Relaxed structures: P-3m1 Er2O2Se(0001) on P63mc ZnO(0001)A

3 cells of Er2O2Se(0001) on 4 of ZnO(0001)A, with [01-10] along [11-20]; the film is strained by −0.9% and −0.9% in the plane and +0.9% along its normal. The learned potential PET-MAD placed the film on the substrate, for up to three pairs of terminations. DFT then relaxed up to 6 Å on each side of the interface, with the rest of the substrate held and the rest of the film rigid, and the same atoms of each slab alone.

The interface (18 Er, 54 O, 9 Se and 36 Zn atoms), relaxed in r2SCAN+rVV10:
117
Lattice="6.4641 0 0 -3.232 5.5981 0 0 0 56" pbc="T T F"
O 1.612 0.902 6.777
O -0.032 3.749 6.782
O 3.259 3.75 6.78
Zn 1.613 4.393 7.348
Zn -1.618 4.667 7.286
Zn 0.236 2.005 7.358
Zn 2.99 2.005 7.355
O -0.012 1.861 9.298
O 3.242 1.861 9.294
O -1.617 4.666 9.335
O 1.615 4.678 9.291
Zn 1.615 0.912 9.934
Zn 4.846 0.931 9.937
Zn -0.019 3.743 9.933
Zn 3.249 3.742 9.932
O 1.616 0.933 11.903
O 4.848 0.933 11.903
O 0 3.732 11.903
O 3.232 3.732 11.903
Zn 0 1.866 12.529
Zn 3.232 1.866 12.529
Zn -1.616 4.665 12.529
Zn 1.616 4.665 12.529
O 0 1.866 14.504
O 3.232 1.866 14.504
O -1.616 4.665 14.504
O 1.616 4.665 14.504
Zn 1.616 0.933 15.13
Zn 4.848 0.933 15.13
Zn 0 3.732 15.13
Zn 3.232 3.732 15.13
O 1.616 0.933 17.105
O 4.848 0.933 17.105
O 0 3.732 17.105
O 3.232 3.732 17.105
Zn 0 1.866 17.731
Zn 3.232 1.866 17.731
Zn -1.616 4.665 17.731
Zn 1.616 4.665 17.731
O 0 1.866 19.706
O 3.232 1.866 19.706
O -1.616 4.665 19.706
O 1.616 4.665 19.706
Zn 1.616 0.933 20.332
Zn 4.848 0.933 20.332
Zn 0 3.732 20.332
Zn 3.232 3.732 20.332
O 1.616 0.933 22.307
O 4.848 0.933 22.307
O 0 3.732 22.307
O 3.232 3.732 22.307
Zn 0 1.866 22.933
Zn 3.232 1.866 22.933
Zn -1.616 4.665 22.933
Zn 1.616 4.665 22.933
O 0 1.866 24.913
O 3.285 1.872 24.899
O 1.594 4.616 24.899
O -1.648 4.708 24.899
Zn 4.867 0.878 25.523
Zn 1.654 0.977 25.523
Zn -0.057 3.743 25.523
Zn 3.232 3.732 25.549
O 4.922 0.75 27.491
O 1.737 1.089 27.49
O 3.232 3.732 27.519
O -0.196 3.759 27.491
Zn 0 1.866 28.029
Zn 3.457 1.874 28.154
Zn 1.511 4.465 28.154
Zn -1.737 4.855 28.154
O -0.001 1.866 29.944
O 3.915 1.884 30.091
O 1.291 4.064 30.091
O -1.974 5.248 30.09
Er 5.486 0.164 30.889
Er 1.962 1.873 30.889
Er -0.987 3.564 30.889
Se 3.232 0.002 32.827
Se 3.234 3.734 32.835
Se 0.001 1.868 32.983
Er 4.299 1.87 34.852
Er 1.086 3.746 34.852
Er -2.147 5.591 34.852
O 5.389 0.004 35.419
O 2.157 1.87 35.419
O -1.075 3.736 35.419
O 1.078 0.005 37.105
O 4.311 1.871 37.105
O 1.078 3.737 37.105
Er 5.388 0.004 37.674
Er 2.156 1.87 37.674
Er -1.076 3.736 37.674
Se 3.234 0.003 39.647
Se 0.002 1.869 39.647
Se 3.234 3.735 39.647
Er 1.079 0.003 41.62
Er 4.311 1.869 41.62
Er 1.079 3.735 41.62
O 5.389 0.004 42.188
O 2.157 1.87 42.188
O -1.075 3.736 42.188
O 1.078 0.005 43.875
O 4.311 1.871 43.875
O 1.078 3.737 43.875
Er 5.385 0.003 44.477
Er 2.153 1.869 44.477
Er -1.079 3.735 44.477
Se 3.234 0.004 46.489
Se 0.002 1.87 46.489
Se 3.234 3.736 46.489
Er 1.079 0.001 48.502
Er 4.311 1.867 48.502
Er 1.079 3.733 48.502
O 5.389 0.002 49.103
O 2.157 1.868 49.103
O -1.075 3.734 49.103

The strained slab of P-3m1 Er2O2Se(0001) alone (18 Er, 18 O and 9 Se atoms), relaxed in r2SCAN+rVV10:
45
Lattice="6.4641 0 0 -3.232 5.5981 0 0 0 32" pbc="T T F"
O 1.079 0 6.69
O 4.311 1.866 6.69
O 1.079 3.732 6.69
Er 5.388 0 7.272
Er 2.156 1.866 7.272
Er -1.076 3.732 7.272
Se 3.233 0 9.237
Se 0.001 1.866 9.237
Se 3.233 3.732 9.237
Er 1.079 0 11.207
Er 4.311 1.866 11.207
Er 1.079 3.732 11.207
O 5.388 0 11.774
O 2.156 1.866 11.774
O -1.076 3.732 11.774
O 1.078 0.001 13.46
O 4.31 1.867 13.46
O 1.078 3.733 13.46
Er 5.388 0.001 14.029
Er 2.156 1.867 14.029
Er -1.076 3.733 14.029
Se 0.001 1.865 16.002
Se 3.234 3.731 16.002
Se 0.001 5.597 16.002
Er 1.079 0 17.975
Er 4.311 1.866 17.975
Er 1.079 3.732 17.975
O 5.388 0 18.544
O 2.156 1.866 18.544
O -1.076 3.732 18.544
O 1.078 0.001 20.23
O 4.31 1.867 20.23
O 1.078 3.733 20.23
Er 2.153 1.865 20.832
Er -1.079 3.731 20.832
Er 2.153 5.597 20.832
Se 3.234 0 22.844
Se 0.002 1.866 22.844
Se 3.234 3.732 22.844
Er 4.31 1.863 24.857
Er 1.078 3.73 24.857
Er -2.154 5.596 24.857
O 2.157 1.864 25.458
O -1.075 3.73 25.458
O 2.157 5.596 25.458

The interface (18 Er, 54 O, 9 Se and 36 Zn atoms), relaxed in r2SCAN+rVV10:
117
Lattice="6.4641 0 0 -3.232 5.5981 0 0 0 57.6" pbc="T T F"
Zn -1.612 2.805 7.256
O 4.848 1.049 8.088
O -0.094 3.686 8.09
O 3.323 3.683 8.092
O 1.618 0.936 8.172
Zn 1.617 4.669 8.493
Zn 0.112 1.801 8.864
Zn 3.119 1.805 8.863
Zn -1.618 4.797 8.867
O 1.617 4.664 10.567
O -0.005 1.868 10.809
O 3.227 1.868 10.81
O -1.617 4.663 10.811
Zn 1.614 0.933 11.402
Zn 4.846 0.889 11.358
Zn 0.038 3.752 11.359
Zn 3.193 3.752 11.36
O 1.616 0.933 13.344
O 4.848 0.933 13.344
O 0 3.732 13.344
O 3.232 3.732 13.344
Zn 0 1.866 13.97
Zn 3.232 1.866 13.97
Zn -1.616 4.665 13.97
Zn 1.616 4.665 13.97
O 0 1.866 15.945
O 3.232 1.866 15.945
O -1.616 4.665 15.945
O 1.616 4.665 15.945
Zn 1.616 0.933 16.57
Zn 4.848 0.933 16.57
Zn 0 3.732 16.57
Zn 3.232 3.732 16.57
O 1.616 0.933 18.546
O 4.848 0.933 18.546
O 0 3.732 18.546
O 3.232 3.732 18.546
Zn 0 1.866 19.171
Zn 3.232 1.866 19.171
Zn -1.616 4.665 19.171
Zn 1.616 4.665 19.171
O 0 1.866 21.147
O 3.232 1.866 21.147
O -1.616 4.665 21.147
O 1.616 4.665 21.147
Zn 1.616 0.933 21.772
Zn 4.848 0.933 21.772
Zn 0 3.732 21.772
Zn 3.232 3.732 21.772
O 1.616 0.933 23.748
O 4.848 0.933 23.748
O 0 3.732 23.748
O 3.232 3.732 23.748
Zn 0 1.866 24.373
Zn 3.232 1.866 24.373
Zn -1.616 4.665 24.373
Zn 1.616 4.665 24.373
O 1.616 4.664 26.321
O 3.275 1.829 26.359
O 0.011 1.92 26.359
O -1.668 4.646 26.359
Zn 1.616 0.932 26.911
Zn 4.909 0.899 26.987
Zn 3.174 3.695 26.988
Zn -0.001 3.799 26.987
O 1.617 0.931 28.884
O 5.044 0.832 28.959
O 3.05 3.611 28.96
O -0.011 3.949 28.959
Zn 3.322 1.731 29.44
Zn 0.071 2.007 29.44
Zn -1.775 4.653 29.44
Er 1.617 4.662 30.387
O 3.661 1.079 31.269
O 0.47 2.627 31.268
O -2.508 4.687 31.269
Er 1.618 0.931 32.219
Er -1.615 2.797 32.245
Se 5.906 0.897 33.992
Se 2.677 2.836 33.993
Se -0.493 4.662 33.992
Er 3.774 0.939 35.96
Er 0.542 2.799 35.961
Er -2.685 4.668 35.96
O 1.621 0.935 36.531
O -1.611 2.801 36.531
O 1.621 4.667 36.531
O 3.775 0.936 38.217
O 0.543 2.802 38.217
O -2.689 4.668 38.217
Er 1.621 0.936 38.786
Er -1.611 2.802 38.786
Er 1.621 4.668 38.786
Se -0.534 0.934 40.758
Se 2.698 2.8 40.758
Se -0.534 4.667 40.758
Er 3.776 0.935 42.731
Er 0.543 2.801 42.731
Er -2.688 4.667 42.731
O 1.621 0.935 43.3
O -1.611 2.801 43.3
O 1.621 4.667 43.3
O 3.775 0.936 44.986
O 0.543 2.802 44.986
O -2.689 4.668 44.986
Er 1.617 0.935 45.589
Er -1.615 2.801 45.589
Er 1.617 4.667 45.589
Se -0.534 0.935 47.6
Se 2.698 2.801 47.6
Se -0.534 4.667 47.6
Er 3.775 0.933 49.614
Er 0.543 2.799 49.614
Er -2.689 4.665 49.614
O 1.621 0.934 50.214
O -1.611 2.8 50.214
O 1.621 4.666 50.214
